Relaxed structures from a DFT study of these cases:
- methoxo(methyl)bis(methylcyclopentadienyl)hafnium adsorbed on a full inhibitor layer of aniline (bound by aniline + OH* → C6H6N* + H2O; 4.2 per nm²) on amorphous HfO2 with 6.7 OH per nm²
- the reaction [C6H6N]* + Hf(MeCp)2Me(OMe) → Me* + [C6H6N]Hf(MeCp)2(OMe) (Hf(MeCp)2Me(OMe) = methoxo(methyl)bis(methylcyclopentadienyl)hafnium) at a full inhibitor layer of aniline (bound by aniline + OH* → C6H6N* + H2O; 4.2 per nm²) on amorphous HfO2 with 6.7 OH per nm²
- the reaction O-H* + Hf(MeCp)2Me(OMe) → O-Hf(MeCp)2(OMe)* + CH4 (Hf(MeCp)2Me(OMe) = methoxo(methyl)bis(methylcyclopentadienyl)hafnium) at a full inhibitor layer of aniline (bound by aniline + OH* → C6H6N* + H2O; 4.2 per nm²) on amorphous HfO2 with 6.7 OH per nm²
- the reaction O-H* + Hf(MeCp)2Me(OMe) → O-Hf(MeCp)2Me* + MeOH (Hf(MeCp)2Me(OMe) = methoxo(methyl)bis(methylcyclopentadienyl)hafnium) at a full inhibitor layer of aniline (bound by aniline + OH* → C6H6N* + H2O; 4.2 per nm²) on amorphous HfO2 with 6.7 OH per nm²
- methoxo(methyl)bis(methylcyclopentadienyl)hafnium adsorbed on a full inhibitor layer of aniline (bound by aniline + OH* → C6H6N* + H2O; 4.2 per nm²), less one molecule per cell, on amorphous HfO2 with 6.7 OH per nm²
- the reaction O-H* + Hf(MeCp)2Me(OMe) → O-Hf(MeCp)2Me* + MeOH (Hf(MeCp)2Me(OMe) = methoxo(methyl)bis(methylcyclopentadienyl)hafnium) at a full inhibitor layer of aniline (bound by aniline + OH* → C6H6N* + H2O; 4.2 per nm²), less one molecule per cell, on amorphous HfO2 with 6.7 OH per nm²
- the reaction [C6H6N]* + Hf(MeCp)2Me(OMe) → Me* + [C6H6N]Hf(MeCp)2(OMe) (Hf(MeCp)2Me(OMe) = methoxo(methyl)bis(methylcyclopentadienyl)hafnium) at a full inhibitor layer of aniline (bound by aniline + OH* → C6H6N* + H2O; 4.2 per nm²), less one molecule per cell, on amorphous HfO2 with 6.7 OH per nm²
- the reaction O-H* + Hf(MeCp)2Me(OMe) → O-Hf(MeCp)2(OMe)* + CH4 (Hf(MeCp)2Me(OMe) = methoxo(methyl)bis(methylcyclopentadienyl)hafnium) at a full inhibitor layer of aniline (bound by aniline + OH* → C6H6N* + H2O; 4.2 per nm²), less one molecule per cell, on amorphous HfO2 with 6.7 OH per nm²

They can include metastable forms and reference structures, such as a clean host or a free molecule. Learned potentials proposed many of the starting structures, and made any amorphous part.

A slab (C37H50Hf29N4O59), relaxed in r2SCAN+rVV10 with the first 49 atoms held:
179
Lattice="11.0452 0 0 -0.3012 10.8186 0 0 0 32.5" pbc="T T F"
H 3.936 6.808 6
O 4.147 7.473 6.655
H 0.503 1.544 7.021
H 2.618 3.776 7.005
O 1.034 0.885 7.479
O 1.971 3.436 7.627
H 6.892 8.544 7.691
O 1.544 9.102 7.869
O 9.528 8.735 8.066
Hf 3.057 7.979 8.209
H 4.377 10.627 8.22
O 2.018 6.307 8.3
O 4.565 9.685 8.312
O 6.901 8.257 8.61
Hf -0.088 9.996 8.559
O 10.165 4.413 8.75
Hf 2.333 1.742 8.914
O 4.261 1.958 8.916
Hf 1.026 4.792 8.981
H 6.879 6.044 8.958
O 9.872 0.572 9.287
O 6.962 5.309 9.578
O 7.571 2.533 9.751
Hf 8.725 8.243 9.782
O 1.72 0.124 9.932
Hf 5.617 9.168 10.042
O 1.548 3.061 10.13
Hf 8.717 4.309 10.109
O 3.958 7.954 10.117
Hf 5.618 2.347 10.356
O 9.403 6.454 10.389
O 10.53 9.066 10.431
O 5.564 0.263 10.567
Hf 8.797 1.012 10.78
O 7.66 9.826 10.836
O 0.983 5.385 10.872
O 5.046 4.194 10.951
O 6.887 7.56 10.973
O 9.74 2.813 11.216
Hf 6.206 5.764 11.69
O 1.466 8.172 11.661
Hf 0.733 10.249 11.7
Hf -0.152 6.857 11.828
Hf 0.517 3.438 11.92
O 7.726 4.499 11.956
O 4.279 2.079 12.061
O 6.846 1.814 12.203
Hf 3.387 7.977 12.179
O 5.192 9.052 12.168
O 9.96 0.18 12.259
O 0.998 1.504 12.372
O 4.146 6.129 12.37
O 10.301 5.043 12.621
O 2.783 10.18 12.557
Hf 5.166 0.313 12.655
Hf 4.029 3.948 12.762
O 9.392 8.098 12.762
Hf 7.37 8.717 12.758
O 2.057 4.108 13.204
O 5.792 4.381 13.536
O 6.73 6.9 13.467
O 6.651 10.469 13.543
Hf 7.437 3.166 13.608
O 0.415 9.902 13.733
O 0.365 6.905 13.943
Hf 10.71 1.04 13.991
O -0.086 3.128 14.228
O 8.793 1.712 14.303
O 3.004 8.119 14.265
O 4.374 0.249 14.533
Hf 10.307 5.157 14.597
O 3.847 3.057 14.717
Hf 10.094 8.586 14.726
Hf 2.247 10.121 14.734
O 8.352 4.656 14.804
O 7.974 8.783 14.803
O 6.417 2.013 14.995
O 1.539 1.189 15.068
Hf 1.857 3.208 15.086
Hf 7.845 0.146 15.214
H 5.659 4.731 15.217
Hf 7.377 6.567 15.329
O 9.596 10.535 15.415
Hf 1.923 6.961 15.508
O 9.432 6.806 15.62
O 1.004 5.017 15.716
O 0.962 8.641 15.906
Hf 4.733 1.671 15.981
O 5.885 5.219 16.04
O 6.366 0.167 16.643
O 3.315 6.339 16.738
H 5.403 7.563 16.796
N 6.41 7.715 16.796
N 3.094 10.727 16.793
H 7.711 2.926 16.882
H 0.722 0.129 17.042
O 2.87 3.086 16.969
H 3.904 10.125 16.957
H 6.087 10.446 17.456
H 2.4 2.754 17.747
Hf 4.384 4.917 17.736
H 8.898 7.865 17.707
C 7.694 2.597 17.916
N 5.245 2.702 17.895
C 1.251 0.039 17.979
H 0.856 6.329 17.974
C 6.81 8.319 17.954
C 2.345 10.769 17.998
H 9.818 2.347 18.054
H 0.125 7.938 18.131
H 6.858 5.245 18.249
C 8.161 8.336 18.346
H 4.506 2.43 18.547
C 8.871 2.283 18.582
C 6.465 2.487 18.579
H 0.715 3.805 18.554
C 0.266 6.978 18.635
H 4.826 8.851 18.577
N 6.046 5.523 18.795
H 10.334 6.511 18.762
C 5.881 8.914 18.831
H 10.189 10.773 19.102
C 0.224 10.736 19.155
C 2.984 10.686 19.242
H 3.022 7.683 19.321
H 4.067 10.693 19.28
O 3.368 4.907 19.367
C 0.736 3.605 19.617
C 8.536 8.828 19.586
C 8.855 1.9 19.92
C 6.459 2.132 19.928
H 2.454 2.204 19.887
C 0.96 7.16 19.943
H 9.573 8.752 19.889
H 8.193 4.512 19.956
C 6.442 5.734 20.106
C 2.318 7.523 20.124
C 6.277 9.441 20.053
C 1.652 2.784 20.316
H 10.112 4.862 20.342
H 9.779 1.68 20.437
C 7.605 9.391 20.45
C 0.861 10.54 20.372
C 2.249 10.549 20.411
H 5.511 2.096 20.46
C 7.643 1.847 20.591
C 10.918 4.188 20.563
C 7.626 5.17 20.604
H 4.802 6.992 20.582
H 5.529 9.857 20.721
Hf 2.111 5.186 20.885
C 5.694 6.532 20.972
C 0.384 7.041 21.238
H 0.284 10.403 21.279
H 10.399 6.787 21.444
H 7.906 9.761 21.421
H 2.767 10.438 21.356
C 2.582 7.587 21.506
H 7.614 1.586 21.642
C 1.356 2.845 21.695
C 0.269 3.743 21.844
C 8.029 5.392 21.911
H 3.526 7.82 21.97
C 1.387 7.279 22.196
H 8.925 4.909 22.28
C 6.115 6.775 22.269
H 3.025 1.821 22.578
H 3.966 3.949 22.631
C 3.318 4.826 22.744
C 1.98 2.047 22.787
H 10.874 4.03 22.789
C 7.283 6.206 22.758
H 1.452 1.097 22.904
H 5.528 7.423 22.911
H 3.966 5.663 22.995
H 1.274 7.216 23.268
H 2.679 4.642 23.615
H 1.934 2.573 23.74
H 7.604 6.387 23.777

A slab (C38H54Hf29N4O60), relaxed in r2SCAN+rVV10 with the first 49 atoms held:
185
Lattice="11.0452 0 0 -0.3012 10.8186 0 0 0 32.5" pbc="T T F"
H 3.936 6.808 6
O 4.147 7.473 6.655
H 0.503 1.544 7.021
H 2.618 3.776 7.005
O 1.034 0.885 7.479
O 1.971 3.436 7.627
H 6.892 8.544 7.691
O 1.544 9.102 7.869
O 9.528 8.735 8.066
Hf 3.057 7.979 8.209
H 4.377 10.627 8.22
O 2.018 6.307 8.3
O 4.565 9.685 8.312
O 6.901 8.257 8.61
Hf -0.088 9.996 8.559
O 10.165 4.413 8.75
Hf 2.333 1.742 8.914
O 4.261 1.958 8.916
Hf 1.026 4.792 8.981
H 6.879 6.044 8.958
O 9.872 0.572 9.287
O 6.962 5.309 9.578
O 7.571 2.533 9.751
Hf 8.725 8.243 9.782
O 1.72 0.124 9.932
Hf 5.617 9.168 10.042
O 1.548 3.061 10.13
Hf 8.717 4.309 10.109
O 3.958 7.954 10.117
Hf 5.618 2.347 10.356
O 9.403 6.454 10.389
O 10.53 9.066 10.431
O 5.564 0.263 10.567
Hf 8.797 1.012 10.78
O 7.66 9.826 10.836
O 0.983 5.385 10.872
O 5.046 4.194 10.951
O 6.887 7.56 10.973
O 9.74 2.813 11.216
Hf 6.206 5.764 11.69
O 1.466 8.172 11.661
Hf 0.733 10.249 11.7
Hf -0.152 6.857 11.828
Hf 0.517 3.438 11.92
O 7.726 4.499 11.956
O 4.279 2.079 12.061
O 6.846 1.814 12.203
Hf 3.387 7.977 12.179
O 5.192 9.052 12.168
O 9.97 0.184 12.25
O 1.006 1.508 12.37
O 4.152 6.123 12.373
Hf 5.171 0.305 12.643
O 10.294 5.037 12.607
O 2.784 10.18 12.551
Hf 4.037 3.943 12.779
O 9.387 8.1 12.758
Hf 7.364 8.703 12.766
O 2.07 4.105 13.224
O 6.726 6.893 13.476
O 6.654 10.47 13.528
Hf 7.448 3.162 13.591
O 5.792 4.361 13.57
O 0.413 9.907 13.724
O 0.367 6.909 13.919
Hf 10.724 1.047 13.983
O -0.081 3.129 14.228
O 8.805 1.714 14.274
O 2.986 8.12 14.257
O 4.388 0.211 14.526
Hf 10.306 5.159 14.581
Hf 10.084 8.595 14.723
Hf 2.237 10.111 14.73
O 3.841 3.03 14.798
O 8.352 4.632 14.831
O 7.966 8.801 14.802
O 6.444 1.973 14.981
O 1.549 1.19 15.073
Hf 1.843 3.216 15.123
Hf 7.874 0.137 15.191
H 5.578 4.78 15.325
Hf 7.401 6.489 15.351
O 9.609 10.547 15.411
Hf 1.885 6.966 15.495
O 9.445 6.8 15.58
O 0.953 5.049 15.713
Hf 4.787 1.618 15.942
O 0.941 8.663 15.887
O 5.863 5.261 16.13
O 6.44 0.143 16.675
O 3.295 6.283 16.654
H 7.442 3.42 16.85
N 3.133 10.671 16.787
H 3.943 10.061 16.921
H 0.815 0.317 17.107
O 2.634 3.275 17.056
N 6.894 7.554 17.058
H 5.892 7.458 17.211
H 6.252 10.482 17.515
N 5.069 2.747 17.849
C 7.5 2.962 17.828
H 2.061 3.201 17.829
Hf 4.211 4.923 17.798
H 9.638 3.028 17.922
H 9.457 7.494 17.873
C 1.347 0.139 18.031
C 2.424 10.714 18.008
H 0.806 6.743 18.116
C 7.444 8.227 18.117
C 8.725 2.747 18.438
H 2.323 7.633 18.397
H 4.353 2.381 18.483
C 6.326 2.582 18.484
H 0.564 4.742 18.518
C 8.799 8.11 18.474
H 0.769 8.478 18.489
H 6.638 5.537 18.643
C 1.28 7.546 18.688
H 5.551 8.992 18.754
N 5.705 5.755 18.983
C 6.618 8.995 18.962
C 0.642 0.074 19.222
H 10.617 0.236 19.204
H 4.145 10.311 19.238
C 3.073 10.476 19.227
H 1.362 2.317 19.423
O 3.142 4.872 19.404
C 0.381 4.333 19.5
C 8.794 2.2 19.714
H 1.238 7.283 19.743
C 9.26 8.678 19.652
C 6.402 2.012 19.752
H 10.292 8.528 19.934
C 0.835 3.08 19.973
H 3.865 7.322 20.104
C 7.095 9.569 20.126
H 5.491 1.698 20.249
H 9.748 2.055 20.19
C 5.791 6.366 20.22
C 7.629 1.853 20.374
C 2.356 10.402 20.414
C 0.982 10.597 20.419
H 10.354 5.983 20.517
C 8.427 9.417 20.483
C 10.784 4.992 20.558
H 7.742 5.579 20.676
C 4.757 7.188 20.703
H 6.408 10.091 20.778
H 5.254 3.763 21.044
C 6.938 6.222 21.025
Hf 2.26 4.642 21.194
C 0.429 2.963 21.323
H 2.885 10.183 21.335
H 0.415 10.512 21.339
H 7.674 1.434 21.373
H 3.462 1.762 21.426
H 8.801 9.836 21.41
C 10.813 4.151 21.702
C 4.507 3.701 21.818
H 0.572 2.093 21.942
O 1.924 6.429 21.895
H 0.146 7.484 21.944
C 4.883 7.853 21.912
C 3.566 2.663 22.012
C 7.055 6.898 22.228
H 1.611 8.399 22.333
H 4.063 8.47 22.262
C 1.127 7.421 22.439
C 6.032 7.725 22.687
C 4.261 4.697 22.781
H 7.96 6.78 22.816
H 4.795 5.627 22.881
H 9.085 4.281 22.953
C 10.168 4.425 23.021
C 2.754 3.031 23.121
H 10.338 5.451 23.352
H 0.952 7.251 23.51
H 1.959 2.443 23.553
C 3.18 4.288 23.596
H 6.128 8.254 23.627
H 10.543 3.751 23.793
H 2.771 6.12 24.614
C 2.634 5.048 24.759
H 1.57 4.855 24.91
H 3.152 4.772 25.681

A slab (C37H50Hf29N4O60), relaxed in r2SCAN+rVV10 with the first 49 atoms held:
180
Lattice="11.0452 0 0 -0.3012 10.8186 0 0 0 32.5" pbc="T T F"
H 3.936 6.808 6
O 4.147 7.473 6.655
H 0.503 1.544 7.021
H 2.618 3.776 7.005
O 1.034 0.885 7.479
O 1.971 3.436 7.627
H 6.892 8.544 7.691
O 1.544 9.102 7.869
O 9.528 8.735 8.066
Hf 3.057 7.979 8.209
H 4.377 10.627 8.22
O 2.018 6.307 8.3
O 4.565 9.685 8.312
O 6.901 8.257 8.61
Hf -0.088 9.996 8.559
O 10.165 4.413 8.75
Hf 2.333 1.742 8.914
O 4.261 1.958 8.916
Hf 1.026 4.792 8.981
H 6.879 6.044 8.958
O 9.872 0.572 9.287
O 6.962 5.309 9.578
O 7.571 2.533 9.751
Hf 8.725 8.243 9.782
O 1.72 0.124 9.932
Hf 5.617 9.168 10.042
O 1.548 3.061 10.13
Hf 8.717 4.309 10.109
O 3.958 7.954 10.117
Hf 5.618 2.347 10.356
O 9.403 6.454 10.389
O 10.53 9.066 10.431
O 5.564 0.263 10.567
Hf 8.797 1.012 10.78
O 7.66 9.826 10.836
O 0.983 5.385 10.872
O 5.046 4.194 10.951
O 6.887 7.56 10.973
O 9.74 2.813 11.216
Hf 6.206 5.764 11.69
O 1.466 8.172 11.661
Hf 0.733 10.249 11.7
Hf -0.152 6.857 11.828
Hf 0.517 3.438 11.92
O 7.726 4.499 11.956
O 4.279 2.079 12.061
O 6.846 1.814 12.203
Hf 3.387 7.977 12.179
O 5.192 9.052 12.168
O 9.987 0.186 12.24
O 1.018 1.511 12.372
O 4.155 6.121 12.38
O 2.787 10.183 12.548
Hf 5.172 0.3 12.635
O 10.287 5.032 12.594
Hf 4.046 3.935 12.785
O 9.376 8.113 12.753
Hf 7.358 8.694 12.772
O 2.084 4.104 13.226
O 6.721 6.886 13.475
O 6.655 10.47 13.526
Hf 7.458 3.159 13.593
O 5.792 4.344 13.589
O 0.419 9.904 13.729
O 0.355 6.922 13.895
Hf 10.734 1.046 13.979
O -0.076 3.128 14.22
O 8.816 1.704 14.251
O 2.989 8.136 14.256
O 4.393 0.22 14.517
Hf 10.299 5.16 14.564
Hf 10.073 8.595 14.723
Hf 2.24 10.123 14.731
O 3.842 2.998 14.849
O 7.944 8.795 14.82
O 8.341 4.613 14.855
O 6.494 1.972 15.022
O 1.555 1.19 15.088
Hf 1.847 3.221 15.121
Hf 7.888 0.128 15.186
H 5.526 4.801 15.344
Hf 7.39 6.461 15.364
O 9.61 10.547 15.397
O 9.432 6.786 15.519
Hf 1.873 6.989 15.481
O 0.946 5.082 15.672
O 0.908 8.647 15.912
Hf 4.841 1.577 15.956
O 5.788 5.307 16.141
O 6.476 0.133 16.701
O 3.195 6.43 16.785
N 3.167 10.606 16.771
H 3.948 9.952 16.862
O 2.487 3.501 17.073
N 7.107 7.44 17.166
H 0.993 0.672 17.251
H 7.392 3.288 17.256
H 6.159 7.293 17.508
H 6.296 10.471 17.536
H 9.768 7.509 17.553
H 1.801 3.845 17.659
Hf 4.126 4.992 17.812
N 4.856 2.73 17.863
C 2.523 10.681 18.026
C 1.536 0.392 18.144
C 7.799 8.198 18.084
C 7.267 2.865 18.249
C 9.199 8.152 18.208
H 4.029 2.41 18.372
H 0.269 5.619 18.499
C 5.988 2.519 18.694
H 9.344 2.982 18.749
H 6.591 5.391 18.666
H 0.911 2.999 18.965
N 5.685 5.727 18.982
H 6.013 8.983 18.978
C 7.098 8.995 19.01
C 8.357 2.696 19.09
H 4.169 9.827 19.122
C 9.843 8.815 19.241
C 3.175 10.255 19.19
H -0.123 8.734 19.317
C 0.937 0.513 19.389
H 10.97 0.896 19.448
O 3.026 5.016 19.39
C 0.081 5.052 19.4
C 0.436 3.699 19.635
C 5.832 1.986 19.973
H 3.946 7.415 20.086
C 7.745 9.627 20.056
C 5.837 6.386 20.187
C 9.126 9.543 20.184
H 4.841 1.706 20.31
C 8.19 2.198 20.378
C 2.569 10.381 20.43
C 1.598 0.11 20.541
H 7.765 5.531 20.615
C 10.542 5.55 20.58
H 10.18 6.558 20.722
C 4.857 7.276 20.656
C 6.922 1.851 20.817
H 7.16 10.166 20.787
H 9.043 2.078 21.03
C 0.078 3.382 20.959
C 7.002 6.224 20.96
H 9.631 10.03 21.009
Hf 1.986 4.997 21.092
H 4.938 3.966 21.236
H 3.1 10.053 21.314
H 0.218 2.422 21.429
H 1.127 0.196 21.513
H 3.009 2.079 21.481
C 10.543 4.528 21.56
O 1.846 6.87 21.613
H 0.469 8.399 21.574
H 6.773 1.468 21.821
C 5.054 7.987 21.831
C 4.123 3.965 21.941
C 3.109 2.986 22.059
C 7.192 6.952 22.123
H 4.271 8.646 22.186
C 1.093 7.832 22.275
C 6.222 7.844 22.573
H 8.111 6.828 22.684
H 8.83 4.377 22.823
H 1.748 8.546 22.793
C 9.902 4.581 22.907
C 3.846 4.991 22.862
H 4.417 5.897 22.984
H 0.432 7.387 23.03
C 2.216 3.419 23.075
H 1.347 2.884 23.427
H 10.009 5.562 23.374
H 6.371 8.41 23.484
H 10.325 3.837 23.584
C 2.667 4.661 23.574
H 2.288 6.52 24.564
C 2.073 5.459 24.688
H 0.991 5.333 24.753
H 2.493 5.15 25.649

A slab (C24H34Hf28N4O59), relaxed in r2SCAN+rVV10 with the first 49 atoms held:
149
Lattice="11.0452 0 0 -0.3012 10.8186 0 0 0 30" pbc="T T F"
H 3.936 6.808 6
O 4.147 7.473 6.655
H 0.503 1.544 7.021
H 2.618 3.776 7.005
O 1.034 0.885 7.479
O 1.971 3.436 7.627
H 6.892 8.544 7.691
O 1.544 9.102 7.87
O 9.528 8.735 8.066
Hf 3.057 7.979 8.209
H 4.377 10.627 8.22
O 2.018 6.307 8.3
O 4.565 9.685 8.312
O 6.901 8.257 8.61
Hf -0.088 9.996 8.559
O 10.165 4.413 8.75
Hf 2.333 1.742 8.914
O 4.261 1.958 8.916
Hf 1.026 4.792 8.981
H 6.879 6.044 8.958
O 9.872 0.572 9.287
O 6.962 5.309 9.578
O 7.571 2.533 9.751
Hf 8.725 8.243 9.782
O 1.72 0.124 9.932
Hf 5.617 9.168 10.042
O 1.548 3.061 10.13
Hf 8.717 4.309 10.109
O 3.958 7.954 10.117
Hf 5.618 2.347 10.356
O 9.403 6.454 10.389
O 10.53 9.066 10.431
O 5.564 0.263 10.567
Hf 8.797 1.012 10.78
O 7.66 9.826 10.836
O 0.983 5.385 10.872
O 5.046 4.194 10.951
O 6.887 7.56 10.973
O 9.74 2.813 11.216
Hf 6.206 5.764 11.69
O 1.466 8.172 11.661
Hf 0.733 10.249 11.7
Hf -0.152 6.857 11.828
Hf 0.517 3.438 11.92
O 7.726 4.499 11.956
O 4.279 2.079 12.061
O 6.846 1.814 12.203
Hf 3.387 7.977 12.179
O 5.192 9.052 12.168
O 9.966 0.187 12.262
O 1 1.493 12.352
O 4.178 6.127 12.353
Hf 5.153 0.296 12.647
O 10.283 5.037 12.591
O 2.79 10.194 12.554
Hf 4.044 3.952 12.819
O 9.397 8.11 12.802
Hf 7.372 8.69 12.762
O 2.07 4.028 13.144
O 6.749 6.887 13.478
O 6.7 10.459 13.512
Hf 7.481 3.155 13.567
O 5.809 4.337 13.614
O 0.438 9.911 13.729
O 0.385 6.87 13.906
Hf 10.778 1.071 13.987
O -0.049 3.155 14.208
O 2.988 8.11 14.241
O 8.853 1.755 14.299
O 4.461 0.04 14.566
Hf 10.244 5.15 14.576
O 3.872 2.809 14.786
O 8.293 4.706 14.82
Hf 10.141 8.617 14.751
Hf 2.23 10.091 14.774
O 7.919 8.745 14.895
O 6.496 1.909 14.957
H 5.714 4.953 14.989
O 1.58 1.225 15.078
Hf 1.875 3.357 15.099
Hf 7.896 0.16 15.174
O 3.184 5.206 15.177
Hf 7.481 6.659 15.388
Hf 1.899 6.826 15.366
O 9.614 10.538 15.374
O 9.495 6.828 15.599
O 0.754 5.037 15.827
Hf 4.85 1.504 15.919
O 5.826 5.393 15.911
O 0.949 8.623 15.863
H 7.607 3.493 16.627
O 6.526 0.164 16.725
N 3.123 10.677 16.854
Hf 4.149 4.903 16.969
H 3.869 10.004 17.044
O 2.614 3.424 17.117
O 3.048 6.755 17.128
H 0.929 0.739 17.256
N 6.939 7.35 17.316
H 9.461 8.203 17.503
H 6.294 10.415 17.513
N 5.201 2.923 17.661
C 7.616 3.357 17.698
H 6.033 7.038 17.653
H 2.225 2.979 17.88
H 9.698 3.824 17.874
H 2.946 7.223 17.968
C 2.847 0.239 18.083
C 1.543 0.753 18.147
C 7.411 8.346 18.14
C 8.757 8.753 18.117
H 4.504 2.649 18.357
C 6.429 3.034 18.362
C 8.792 3.548 18.41
C 9.213 9.773 18.936
H 10.262 10.04 18.895
N 4.475 5.41 18.983
H 5.527 8.674 19.132
C 6.558 9.007 19.053
H 4.299 10.61 19.248
C 3.596 0.203 19.27
C 1.046 1.275 19.338
H 5.365 5.021 19.296
H 1.922 6.116 19.344
H 0.034 1.668 19.355
C 6.464 2.884 19.755
C 8.817 3.419 19.795
C 8.358 10.429 19.816
C 7.029 10.023 19.877
C 3.986 6.266 19.959
C 2.621 6.609 20.013
H 5.549 2.63 20.283
H 9.732 3.593 20.349
H 9.02 0.413 20.446
C 3.084 0.704 20.459
C 1.812 1.267 20.499
C 7.646 3.078 20.46
H 6.346 10.504 20.57
H 5.887 6.562 20.92
C 4.833 6.822 20.934
C 2.148 7.519 20.952
H 1.094 7.773 20.957
H 3.688 0.657 21.358
H 1.417 1.671 21.423
H 7.644 2.968 21.539
C 4.347 7.709 21.881
C 3.005 8.082 21.888
H 5.03 8.123 22.615
H 2.632 8.786 22.62

A slab (C38H54Hf29N4O60), relaxed in r2SCAN+rVV10 with the first 49 atoms held:
185
Lattice="11.0452 0 0 -0.3012 10.8186 0 0 0 32.5" pbc="T T F"
H 3.936 6.808 6
O 4.147 7.473 6.655
H 0.503 1.544 7.021
H 2.618 3.776 7.005
O 1.034 0.885 7.479
O 1.971 3.436 7.627
H 6.892 8.544 7.691
O 1.544 9.102 7.87
O 9.528 8.735 8.066
Hf 3.057 7.979 8.209
H 4.377 10.627 8.22
O 2.018 6.307 8.3
O 4.565 9.685 8.312
O 6.901 8.257 8.61
Hf -0.088 9.996 8.559
O 10.165 4.413 8.75
Hf 2.333 1.742 8.914
O 4.261 1.958 8.916
Hf 1.026 4.792 8.981
H 6.879 6.044 8.958
O 9.872 0.572 9.287
O 6.962 5.309 9.578
O 7.571 2.533 9.751
Hf 8.725 8.243 9.782
O 1.72 0.124 9.932
Hf 5.617 9.168 10.042
O 1.548 3.061 10.13
Hf 8.717 4.309 10.109
O 3.958 7.954 10.117
Hf 5.618 2.347 10.356
O 9.403 6.454 10.389
O 10.53 9.066 10.431
O 5.564 0.263 10.567
Hf 8.797 1.012 10.78
O 7.66 9.826 10.836
O 0.983 5.385 10.872
O 5.046 4.194 10.951
O 6.887 7.56 10.973
O 9.74 2.813 11.216
Hf 6.206 5.764 11.69
O 1.466 8.172 11.661
Hf 0.733 10.249 11.7
Hf -0.152 6.857 11.828
Hf 0.517 3.438 11.92
O 7.726 4.499 11.956
O 4.279 2.079 12.061
O 6.846 1.814 12.203
Hf 3.387 7.977 12.179
O 5.192 9.052 12.168
O 9.956 0.18 12.264
O 0.991 1.48 12.347
O 4.171 6.113 12.332
O 2.793 10.18 12.542
Hf 5.16 0.299 12.645
O 10.286 5.029 12.583
Hf 4.036 3.996 12.783
O 9.398 8.099 12.793
Hf 7.373 8.688 12.76
O 2.088 3.904 13.157
O 6.736 6.876 13.467
O 6.689 10.449 13.529
Hf 7.478 3.127 13.591
O 5.783 4.279 13.624
O 0.44 9.906 13.719
O 0.391 6.852 13.892
Hf 10.785 1.066 13.989
O -0.06 3.147 14.214
O 3.013 8.121 14.241
O 8.855 1.735 14.292
O 4.417 0.132 14.537
Hf 10.236 5.129 14.566
Hf 10.155 8.604 14.745
O 8.287 4.683 14.822
Hf 2.23 10.092 14.757
H 5.742 4.937 14.937
O 7.926 8.731 14.879
O 6.52 1.879 15.01
O 3.187 5.232 15.03
O 1.586 1.217 15.099
Hf 1.868 3.345 15.148
Hf 7.921 0.134 15.184
O 3.887 2.881 15.208
Hf 1.907 6.81 15.345
Hf 7.485 6.649 15.379
O 9.628 10.522 15.356
O 9.5 6.81 15.58
O 0.743 5.033 15.822
O 0.955 8.614 15.84
O 5.839 5.374 15.867
Hf 4.921 1.393 16.042
O 6.582 0.085 16.765
H 7.413 3.503 16.8
Hf 4.161 4.757 16.842
H 3.956 9.714 16.763
N 3.267 10.47 16.827
O 2.946 6.555 17.136
O 2.395 3.582 17.242
N 6.982 7.357 17.295
H 9.442 8.392 17.253
H 6.358 10.331 17.548
H 1.7 4.068 17.707
H 6.135 6.964 17.69
N 5.043 2.793 17.786
C 7.445 3.239 17.849
H 1.801 1.347 17.858
H 9.527 3.692 18.034
H 2.873 7.029 17.969
C 8.774 8.864 17.96
C 7.478 8.346 18.119
C 2.693 10.401 18.111
H 10.268 6.214 18.219
H 4.295 2.577 18.447
C 2.09 0.559 18.541
C 6.272 2.839 18.498
C 8.636 3.349 18.55
H 10.289 10.196 18.638
H 3.761 8.637 18.688
C 9.273 9.853 18.791
C 4.777 5.483 18.92
H 1.518 5.794 19.005
C 3.034 9.379 19.005
H 5.861 5.4 19.07
C 6.712 8.876 19.18
C 10.475 6.202 19.285
H 4.484 6.478 19.279
H 5.724 8.471 19.367
H 4.363 4.759 19.641
C 0.721 5.961 19.724
C 1.573 0.518 19.831
C 8.503 10.366 19.828
C 6.336 2.521 19.857
C 8.689 3.066 19.91
H 8.438 6.618 19.853
C 7.221 9.863 20.017
H 0.875 1.289 20.143
C 9.447 6.432 20.196
C 2.497 9.327 20.284
H 5.434 2.199 20.371
H 9.196 0.32 20.474
H 9.613 3.195 20.461
C 7.533 2.641 20.552
C 1.614 10.314 20.71
H 2.968 5.623 20.752
H 6.599 10.243 20.821
H 2.766 8.504 20.939
C 1.047 5.954 21.098
H 6.585 5.202 21.22
N 2.33 5.749 21.531
H 7.56 2.406 21.61
C 9.746 6.421 21.552
H 1.19 10.284 21.706
H 2.853 2.564 21.75
C -0.008 6.182 22.003
C 6.31 5.552 22.218
H 6.373 6.649 22.224
H 8.961 6.609 22.277
O 5.029 5.107 22.546
H 5.596 2.663 22.719
C 2.745 2.869 22.781
H 0.646 3.619 22.849
H 7.047 5.157 22.928
H 0.199 6.18 23.068
H 1.907 8.129 23.065
H 4.594 8.182 23.052
Hf 3.288 5.293 23.35
C 1.574 3.419 23.364
H 5.075 1.144 23.462
C 5.116 2.229 23.596
C 3.746 2.787 23.773
C 2.558 7.681 23.8
C 3.97 7.701 23.791
H 5.744 2.437 24.463
H 6.55 7.105 24.552
C 1.854 3.704 24.713
C 2.141 6.911 24.904
C 4.439 6.963 24.909
C 3.205 3.338 24.96
H 1.121 6.716 25.196
C 5.861 6.785 25.332
H 1.17 4.129 25.43
H 6.088 5.744 25.576
C 3.303 6.47 25.589
H 3.723 3.408 25.906
H 6.07 7.381 26.224
H 3.32 5.875 26.49
